Relaxed crystal structures

SrRu2O4 (I41/amd), relaxed in r2SCAN:
{"group": "I4_1/amd", "origin": 2, "cell": {"a": 5.669, "c": 12.757}, "sites": [["Sr", "4a", 0, 0.75, 0.125], ["Ru", "8e", 0, 0.25, 0.292], ["O", "16f", 0.2755, 0, 0]]}

SrRu2O4 (Pnma), relaxed in r2SCAN:
{"group": "Pnma", "cell": {"a": 9.311, "b": 3.22, "c": 10.77}, "sites": [["Sr", "4c", 0.759, 0.25, 0.6517], ["Ru", "4c", 0.4164, 0.25, 0.1063], ["Ru", "4c", 0.4397, 0.25, 0.6164], ["O", "4c", 0.1984, 0.25, 0.1512], ["O", "4c", 0.1112, 0.25, 0.4835], ["O", "4c", 0.5266, 0.25, 0.7863], ["O", "4c", 0.4256, 0.25, 0.4258]]}

SrRu2O4 (P4/mmm), relaxed in r2SCAN:
{"group": "P4/mmm", "cell": {"a": 3.859, "c": 6.408}, "sites": [["Sr", "1a", 0, 0, 0], ["Ru", "2h", 0.5, 0.5, 0.3199], ["O", "4i", 0, 0.5, 0.2574]]}

SrRu2O4 (Cmmm), relaxed in r2SCAN:
{"group": "Cmmm", "cell": {"a": 5.656, "b": 6.386, "c": 5.684}, "sites": [["Sr", "2c", 0.5, 0, 0.5], ["Ru", "4i", 0, 0.1655, 0], ["O", "8m", 0.25, 0.25, 0.2247]]}

SrRu2O4 (P21/m), relaxed in r2SCAN:
{"group": "P2_1/m", "cell": {"a": 6.375, "b": 11.349, "c": 5.069, "beta": 97.53}, "sites": [["Sr", "2e", 0.9, 0.25, 0.7641], ["Sr", "2e", 0.3694, 0.25, 0.4386], ["Ru", "4f", 0.8938, 0.9937, 0.7708], ["Ru", "4f", 0.3932, -0.0011, 0.7721], ["O", "4f", 0.8447, 0.096, 0.088], ["O", "4f", 0.3496, 0.0998, 0.0882], ["O", "4f", 0.1263, 0.0902, 0.5913], ["O", "4f", 0.6303, 0.0892, 0.5874]]}

CaRu2O4 (P21/c), no spin, relaxed in r2SCAN:
{"group": "P2_1/c", "cell": {"a": 3.185, "b": 10.453, "c": 9.022, "beta": 90.26}, "sites": [["Ca", "4e", 0.2237, 0.671, 0.7611], ["Ru", "4e", 0.3195, 0.0897, 0.4199], ["Ru", "4e", 0.1788, 0.6041, 0.4514], ["O", "4e", 0.3295, 0.1538, 0.1966], ["O", "4e", 0.1971, 0.472, 0.1271], ["O", "4e", 0.169, 0.7906, 0.5311], ["O", "4e", 0.3112, 0.4174, 0.4095]]}

SrRu2O4 (I41md), relaxed in r2SCAN:
{"group": "I4_1md", "cell": {"a": 5.945, "c": 10.964}, "sites": [["Sr", "4a", 0, 0, 0], ["Ru", "8b", 0, 0.1986, 0.5243], ["O", "16c", 0.2306, 0.267, 0.6484]]}

SrRu2O4 (I41md), no spin, relaxed in r2SCAN:
{"group": "I4_1md", "cell": {"a": 5.953, "c": 10.929}, "sites": [["Sr", "4a", 0, 0, 0], ["Ru", "8b", 0, 0.1799, 0.5298], ["O", "16c", 0.2316, 0.2784, 0.6481]]}

SrRu2O4 (I41), relaxed in r2SCAN:
{"group": "I4_1", "cell": {"a": 6.041, "c": 10.252}, "sites": [["Sr", "4a", 0, 0, 0.625], ["Ru", "8b", 0.1965, 0.013, 0.0069], ["O", "8b", 0.1548, 0.3038, 0.0842], ["O", "8b", 0.351, -0.2415, -0.0746]]}

SrRu2O4 (I4/mmm), relaxed in r2SCAN:
{"group": "I4/mmm", "cell": {"a": 6.142, "c": 10.935}, "sites": [["Sr", "4e", 0, 0, 0.2794], ["Ru", "8i", 0.3266, 0, 0], ["O", "16m", 0.2281, 0.2281, 0.115]]}

SrRu2O4 (I41/amd), relaxed in r2SCAN:
{"group": "I4_1/amd", "origin": 2, "cell": {"a": 5.762, "c": 12.136}, "sites": [["Sr", "4a", 0, 0.75, 0.125], ["Ru", "8e", 0, 0.25, 0.2777], ["O", "16f", 0.2706, 0, 0]]}

SrRu2O4 (P42/mmc), relaxed in r2SCAN:
{"group": "P4_2/mmc", "cell": {"a": 6.242, "c": 5.723}, "sites": [["Sr", "2c", 0, 0.5, 0], ["Ru", "4j", 0.1873, 0, 0], ["O", "8n", 0.2161, 0.2161, 0.25]]}

SrRu2O4 (P21/m), relaxed in r2SCAN:
{"group": "P2_1/m", "cell": {"a": 3.265, "b": 11.097, "c": 5.015, "beta": 97.79}, "sites": [["Sr", "2e", 0.7292, 0.25, 0.4672], ["Ru", "4f", 0.7846, 0.9985, 0.7726], ["O", "4f", 0.701, 0.0988, 0.0947], ["O", "4f", 0.2545, 0.0895, 0.5924]]}

SrRu2O4 (P-1), relaxed in r2SCAN:
{"group": "P-1", "cell": {"a": 6.38, "b": 5.073, "c": 5.995, "alpha": 81.61, "beta": 74.09, "gamma": 97.55}, "sites": [["Sr", "2i", 0.7642, 0.6624, 0.51], ["Ru", "2i", 0.8976, 0.7736, 0.9883], ["Ru", "2i", 0.3936, 0.7727, -0.0026], ["O", "2i", 0.7906, 0.0453, 0.1924], ["O", "2i", 0.2931, 0.0435, 0.2001], ["O", "2i", 0.0749, 0.5527, 0.18], ["O", "2i", 0.5822, 0.5493, 0.1778]]}
